Relaxed surfaces of ZnSAlP (Pmm2)

Miller indices refer to the conventional cell with roughly a = 3.8 Å, b = 3.8 Å, c = 5.4 Å. A slab's termination, or an adsorbate's site, needn't be the most stable one. Unless it was free, the lattice is the bulk crystal's, which may come from another functional.

A (100) slab (4 Al, 4 P, 4 S and 4 Zn atoms), relaxed in r2SCAN+rVV10 with the first 8 atoms held:
16
Lattice="3.8394 0 0 0 5.3624 0 0 0 27.4334" pbc="T T F"
S 1.92 1.417 10.825
Zn 0 5.31 10.825
Al 1.92 2.762 12.753
P 0 4.056 12.753
S 1.92 1.417 14.68
Zn 0 5.31 14.68
Al 1.92 2.762 16.608
P 0 4.056 16.608
S 1.92 1.523 6.956
Zn 0 0.376 7.431
Al 1.92 2.746 8.869
P 0 4.027 8.891
S 1.92 1.395 18.492
Zn 0 5.218 18.649
Al 1.92 3.086 20.067
P 0 4.135 20.742

A (100) slab (8 Al, 8 P, 8 S and 8 Zn atoms), relaxed in r2SCAN+rVV10:
32
Lattice="3.8394 0 0 0 10.7247 0 0 0 29.361" pbc="T T F"
P 0 4.149 6.676
Al 1.92 3.221 7.391
Zn 0 5.376 8.76
S 1.92 6.73 8.865
S 1.92 1.437 8.954
Zn 0 0.213 9.363
Al 1.92 7.93 10.718
P 0 4.032 10.761
P 0 9.264 10.827
Al 1.92 2.785 10.976
Zn 0 5.247 12.725
S 1.92 6.71 12.75
S 1.92 1.323 12.785
Zn 0 10.561 12.755
Al 1.92 8.043 14.65
Al 1.92 2.68 14.711
P 0 3.977 14.66
P 0 9.339 14.701
S 1.92 1.348 16.611
Zn 0 5.199 16.606
S 1.92 6.685 16.576
Zn 0 10.609 16.636
Al 1.92 8.147 18.385
P 0 3.901 18.534
Al 1.92 2.568 18.643
P 0 9.395 18.6
Zn 0 5.576 19.998
S 1.92 6.799 20.407
S 1.92 1.368 20.496
Zn 0 0.014 20.601
Al 1.92 8.583 21.97
P 0 9.511 22.685

A (112) slab (7 Al, 7 P, 7 S and 7 Zn atoms), relaxed in r2SCAN+rVV10 with the first 12 atoms held:
28
Lattice="5.4409 0 0 0.0224 7.6393 0 0 0 25.4926" pbc="T T F"
Zn 5.441 3.728 10.789
Al 5.43 0.001 10.884
P 4.075 1.878 10.851
S 4.086 5.727 10.88
Zn 2.709 1.79 12.699
S 1.355 3.79 12.79
Al 2.72 5.703 12.794
P 1.366 7.58 12.76
Zn 5.441 7.492 14.608
S 4.064 1.852 14.7
Al 5.43 3.766 14.703
P 4.075 5.642 14.67
P 3.984 5.715 6.659
S 4.008 1.918 7.07
Zn 5.112 7.501 7.411
Al 5.08 3.904 7.464
Zn 2.82 5.655 8.683
P 1.397 3.836 8.938
Al 2.703 1.919 8.966
S 1.4 7.627 8.975
P 1.357 3.703 16.579
Zn 2.769 5.529 16.596
S 1.389 7.553 16.594
Al 2.723 1.841 16.694
Al 5.051 7.576 18.021
Zn 5.087 3.584 18.081
S 4.109 5.659 18.56
P 3.863 1.748 18.71

A (102) slab (7 Al, 7 P, 7 S and 7 Zn atoms), relaxed in r2SCAN+rVV10 with the first 12 atoms held:
28
Lattice="3.8394 0 0 0 9.3918 0 0 0 28.2136" pbc="T T F"
S 1.92 3.87 11.372
Al 1.92 6.221 11.377
P 0 6.96 12.439
Zn 0 9.259 12.368
S 1.92 0.705 13.574
Al 1.92 3.056 13.578
P 0 3.795 14.64
Zn 0 6.094 14.569
S 1.92 6.932 15.775
Al 1.92 9.283 15.779
P 0 0.63 16.841
Zn 0 2.929 16.77
S 1.92 0.564 6.896
Al 1.92 2.647 7.442
P 0 3.843 7.826
Zn 0 5.994 8.418
Al 1.92 0.065 9.077
S 1.92 7.026 9.114
P 0 0.71 10.211
Zn 0 3.024 10.173
S 1.92 3.76 17.977
Al 1.92 6.069 17.982
P 0 6.944 18.968
Zn 0 9.327 19.103
S 1.92 0.588 20.199
Al 1.92 2.808 20.368
Zn 0 5.414 20.587
P 0 3.477 21.578

A (101) slab (10 Al, 10 P, 10 S and 10 Zn atoms), relaxed in r2SCAN+rVV10 with the first 16 atoms held:
40
Lattice="6.6044 0 0 0 7.6788 0 0 0 29.5912" pbc="T T F"
Zn 2.061 0 13.23
Zn 2.061 3.839 13.23
Al 5.472 1.92 13.308
Al 5.472 5.759 13.308
P 6.522 0 14.063
S 3.254 1.92 14.088
P 6.522 3.839 14.063
S 3.254 5.759 14.088
Zn 6.415 0 16.361
Al 3.221 1.92 16.438
Zn 6.415 3.839 16.361
Al 3.221 5.759 16.438
P 4.272 0 17.194
S 1.003 1.92 17.218
P 4.272 3.839 17.194
S 1.003 5.759 17.218
P 4.592 3.839 7.548
Zn 0.021 0 7.635
P 4.348 0 7.599
Al 3.246 2.03 7.694
Al 3.246 5.649 7.694
S 1.012 2.02 7.879
S 1.012 5.659 7.879
Zn 4.334 3.839 9.941
Zn 4.293 0 10.053
Al 1.072 1.945 10.231
Al 1.072 5.734 10.231
P 2.148 0 10.905
S 5.46 1.923 10.91
P 2.211 3.839 10.91
S 5.46 5.756 10.91
Zn 4.226 3.839 19.522
Zn 4.077 0 19.573
Al 1.053 1.831 19.586
Al 1.053 5.848 19.586
S 5.465 1.96 20.349
S 5.465 5.719 20.349
P 2.023 3.839 20.363
P 2.028 0 20.568
Zn 6.53 3.839 21.266

A (010) slab (16 Al, 16 P, 16 S and 16 Zn atoms), relaxed in r2SCAN+rVV10:
64
Lattice="7.7105 0 0 0 10.7247 0 0 0 29.2975" pbc="T T F"
S 0.044 9.405 6.893
S 3.789 9.405 6.893
Al 1.916 8.477 7.645
Zn 0.162 0.831 7.984
Zn 3.671 0.831 7.984
P 1.916 2.189 8.206
Al 5.772 9.152 8.179
P 5.772 0.754 8.891
P 1.916 6.552 8.88
P 5.772 6.852 8.899
Zn 3.931 5.603 9.308
Zn 7.612 5.603 9.308
Al 1.916 2.501 10.488
Al 5.772 2.233 10.74
S 3.949 3.761 10.735
S 7.594 3.761 10.735
Al 1.916 7.786 10.938
S 0.024 9.097 10.863
S 3.809 9.097 10.863
Al 5.772 7.838 11.041
P 1.916 1.23 12.491
P 5.772 1.077 12.731
P 1.916 6.341 12.733
Zn 0.035 10.61 12.655
Zn 3.798 10.61 12.655
Zn 3.882 5.151 12.771
Zn 7.661 5.151 12.771
P 5.772 6.442 12.871
Al 1.916 2.419 14.494
Al 5.772 2.354 14.647
Al 1.916 7.716 14.614
S 0.016 9.088 14.597
S 3.816 9.088 14.597
S 3.871 3.726 14.664
S 7.672 3.726 14.664
Al 5.772 7.781 14.767
P 1.916 1.079 16.39
P 5.772 0.979 16.528
P 1.916 6.44 16.53
Zn 0.027 10.513 16.49
Zn 3.806 10.513 16.49
Zn 3.89 5.248 16.606
Zn 7.653 5.248 16.606
P 5.772 6.592 16.77
Al 1.916 2.476 18.22
Al 5.772 2.423 18.323
S 3.879 3.734 18.398
S 7.664 3.734 18.398
Al 1.916 7.596 18.522
S 0.094 9.124 18.526
S 3.739 9.124 18.526
Al 5.772 7.864 18.773
Zn 0.076 0.241 19.954
Zn 3.757 0.241 19.954
P 5.772 1.189 20.381
P 1.916 1.49 20.362
P 1.916 6.117 20.37
Al 1.916 3.79 21.082
P 5.772 7.551 21.055
Zn 4.017 6.194 21.277
Zn 7.526 6.194 21.277
Al 5.772 3.115 21.616
S 3.899 4.043 22.368
S 7.644 4.043 22.368
